Relaxed point defects in IrPd39Ca4La6Al10 (Pmmm)

Each is one defect in a periodic cell, named by the atoms that it adds and removes. Nearby atoms may have rearranged, and its site needn't be the most stable one. Unless it was free, the lattice is the bulk crystal's, which may come from another functional.

One interstitial B atom (Al20BCa8Ir2La12Pd78), relaxed in r2SCAN with the lattice free:
121
Lattice="0 8.3473 0 0 0 11.5594 20.8758 -20.8684 0" pbc="T T T"
Ca 18.848 -16.68 2.025
La 14.713 -12.522 2.031
Ca 18.848 -12.535 2.025
La 10.44 -8.347 2.048
La 14.713 -8.346 2.031
La 6.167 -4.173 2.031
La 10.44 -4.173 2.048
Ca 2.032 -0.014 2.025
La 6.167 -0.001 2.031
Ca 2.032 4.188 2.025
Pd 16.766 -14.608 2.098
Pd 12.554 -10.434 2.123
Pd 16.761 -10.434 2.12
Pd 8.326 -6.26 2.123
Pd 12.552 -6.26 2.124
Pd 4.114 -2.087 2.098
Pd 8.328 -2.087 2.124
Pd 4.119 2.087 2.12
Pd 0.002 6.261 2.074
Pd 0.002 2.087 2.204
Pd 18.816 -18.781 4.248
Pd 18.823 -14.608 4.242
Pd 2.064 2.087 4.248
Pd 0.002 4.178 4.237
Pd 2.057 6.261 4.242
Pd 0.002 8.344 4.237
Pd 16.771 -16.692 4.262
Pd 14.659 -14.608 4.274
Pd 12.555 -12.521 4.272
Pd 16.771 -12.523 4.262
Pd 10.44 -10.434 4.275
Pd 14.657 -10.434 4.274
Pd 12.555 -8.347 4.272
Pd 10.44 -6.26 4.275
Pd 8.325 -4.173 4.272
Pd 6.221 -2.087 4.274
Pd 4.109 -0.002 4.262
Pd 8.325 0 4.272
Pd 6.223 2.087 4.274
Pd 4.109 4.176 4.262
Al 18.844 -16.693 5.775
Al 16.764 -14.608 5.775
Al 14.678 -12.521 5.775
Al 18.844 -12.522 5.775
Al 12.554 -10.434 5.775
Al 16.757 -10.434 5.775
Al 10.44 -8.347 5.775
Al 14.678 -8.347 5.775
Al 8.326 -6.26 5.775
Al 12.554 -6.26 5.775
Al 6.202 -4.173 5.775
Al 10.44 -4.173 5.775
Al 4.116 -2.087 5.775
Al 8.325 -2.087 5.775
Al 2.035 -0.001 5.775
Al 6.202 0 5.775
Al 0.002 2.087 5.775
Al 4.123 2.087 5.775
Al 2.035 4.176 5.775
Al 0.002 6.261 5.775
Pd 18.816 -18.781 7.301
Pd 16.771 -16.692 7.288
Pd 14.659 -14.608 7.275
Pd 18.823 -14.608 7.307
Pd 12.555 -12.521 7.277
Pd 16.771 -12.523 7.288
Pd 10.44 -10.434 7.274
Pd 14.657 -10.434 7.275
Pd 12.555 -8.347 7.277
Pd 10.44 -6.26 7.274
Pd 8.325 -4.173 7.277
Pd 6.221 -2.087 7.275
Pd 4.109 -0.002 7.288
Pd 8.325 0 7.277
Pd 2.064 2.087 7.301
Pd 6.223 2.087 7.275
Pd 0.002 4.178 7.313
Pd 4.109 4.176 7.288
Pd 2.057 6.261 7.307
Pd 0.002 8.344 7.313
Pd 0.002 2.087 9.346
Pd 12.554 -10.434 9.427
Pd 16.761 -10.434 9.429
Pd 8.326 -6.26 9.427
Pd 12.552 -6.26 9.426
Pd 8.328 -2.087 9.426
Pd 4.119 2.087 9.429
Ca 18.848 -16.68 9.524
Pd 16.766 -14.608 9.451
La 14.713 -12.522 9.518
Ca 18.848 -12.535 9.524
La 10.44 -8.347 9.501
La 14.713 -8.346 9.518
La 6.167 -4.173 9.518
La 10.44 -4.173 9.501
Pd 4.114 -2.087 9.451
Ca 2.032 -0.014 9.524
La 6.167 -0.001 9.518
Ca 2.032 4.188 9.524
Pd 0.002 6.261 9.475
Pd 16.762 -16.675 11.554
Pd 14.632 -14.608 11.554
Pd 18.845 -14.608 11.554
Pd 12.545 -12.517 11.554
Pd 16.762 -12.54 11.554
Pd 10.438 -10.434 11.554
Pd 14.649 -10.434 11.554
Pd 18.693 -10.434 11.554
Pd 12.545 -8.351 11.554
Pd 10.442 -6.26 11.554
Pd 8.335 -4.177 11.554
Pd 6.248 -2.087 11.554
Ir 0.002 0.021 11.554
Pd 4.118 -0.019 11.554
Pd 8.335 0.004 11.554
B 0.002 2.087 11.554
Pd 2.187 2.087 11.554
Pd 6.231 2.087 11.554
Ir 0.002 4.153 11.554
Pd 4.118 4.193 11.554
Pd 2.035 6.261 11.554
